Relaxed crystal structures

Al4CON2 (I-42m), relaxed in r2SCAN+rVV10:
{"group": "I-42m", "cell": {"a": 4.381, "c": 8.944}, "sites": [["Al", "8i", 0.2445, 0.2445, 0.1276], ["C", "2a", 0, 0, 0], ["O", "2b", 0, 0, 0.5], ["N", "4d", 0, 0.5, 0.25]]}

ScAlN2 (P63mc), relaxed in r2SCAN+rVV10:
{"group": "P6_3mc", "cell": {"a": 3.167, "c": 10.358}, "sites": [["Sc", "2b", "1/3", "2/3", 0], ["Al", "2a", 0, 0, 0.2363], ["N", "2b", "1/3", "2/3", 0.6638], ["N", "2a", 0, 0, 0.4112]]}

AlSiCN (Pmc21), relaxed in r2SCAN+rVV10:
{"group": "Pmc2_1", "cell": {"a": 3.078, "b": 5.35, "c": 5.041}, "sites": [["Al", "2a", 0, 0.3301, 0], ["Si", "2b", 0.5, 0.8422, 0.0004], ["N", "2a", 0, 0.3252, 0.387], ["C", "2b", 0.5, 0.8435, 0.3624]]}

Sr2O(CN2) (R-3m), relaxed in r2SCAN+rVV10:
{"group": "R-3m", "cell": {"a": 3.787, "c": 24.178}, "sites": [["Sr", "6c", 0, 0, 0.2268], ["C", "3a", 0, 0, 0], ["O", "3b", 0, 0, 0.5], ["N", "6c", 0, 0, 0.0507]]}
